Relaxed surfaces of La3Pd4P4 (Immm)

Miller indices refer to the conventional cell with roughly a = 4.2 Å, b = 4.2 Å, c = 24.6 Å. A slab's termination, or an adsorbate's site, needn't be the most stable one. Unless it was free, the lattice is the bulk crystal's, which may come from another functional.

A (001) slab (3 La, 4 P and 4 Pd atoms), relaxed in RPBE with the first 5 atoms held:
11
Lattice="4.2335 0 0 0 4.2285 0 0 0 26.8474" pbc="T T F"
Pd 0 2.114 11.338
La 2.117 0 12.695
P 0 2.114 13.762
Pd 0 0 15.161
Pd 2.117 2.114 15.204
P 0 0 7.983
La 2.117 2.114 8.744
P 0 0 10.215
P 2.117 0 16.583
La 0 2.114 17.643
Pd 2.117 0 18.926

A (001) slab with H added as an adsorbate (1 H, 6 La, 8 P and 8 Pd atoms), relaxed in RPBE with the first 16 atoms held:
23
Lattice="4.2335 4.2285 0 -4.2335 4.2285 0 0 0 26.8474" pbc="T T F"
P 0 0 6.733
P 0 4.228 6.733
La -2.117 2.114 7.494
La 2.117 2.114 7.494
P 0 0 8.965
P 0 4.228 8.965
Pd 0 2.114 10.088
Pd 0 6.343 10.088
La -2.117 4.228 11.445
La 2.117 4.228 11.445
P 0 2.114 12.512
P 0 6.343 12.512
Pd 0 0 13.911
Pd 0 4.228 13.911
Pd -2.117 2.114 13.954
Pd 2.117 2.114 13.954
P -2.143 4.228 15.351
P 2.143 4.228 15.351
La 0 2.059 16.354
La 0 6.398 16.354
Pd -1.511 4.228 17.686
Pd 1.511 4.228 17.686
H 0 4.228 18.725

A (001) slab (6 La, 8 P and 8 Pd atoms), relaxed in RPBE with the first 16 atoms held:
22
Lattice="4.2335 4.2285 0 -4.2335 4.2285 0 0 0 26.8474" pbc="T T F"
P 0 0 6.733
P 0 4.228 6.733
La -2.117 2.114 7.494
La 2.117 2.114 7.494
P 0 0 8.965
P 0 4.228 8.965
Pd 0 2.114 10.088
Pd 0 6.343 10.088
La -2.117 4.228 11.445
La 2.117 4.228 11.445
P 0 2.114 12.512
P 0 6.343 12.512
Pd 0 0 13.911
Pd 0 4.228 13.911
Pd -2.117 2.114 13.954
Pd 2.117 2.114 13.954
P -2.117 4.229 15.33
P 2.117 4.228 15.331
La -0.004 2.113 16.392
La 0.004 6.342 16.393
Pd 2.116 4.201 17.675
Pd -2.117 4.251 17.674
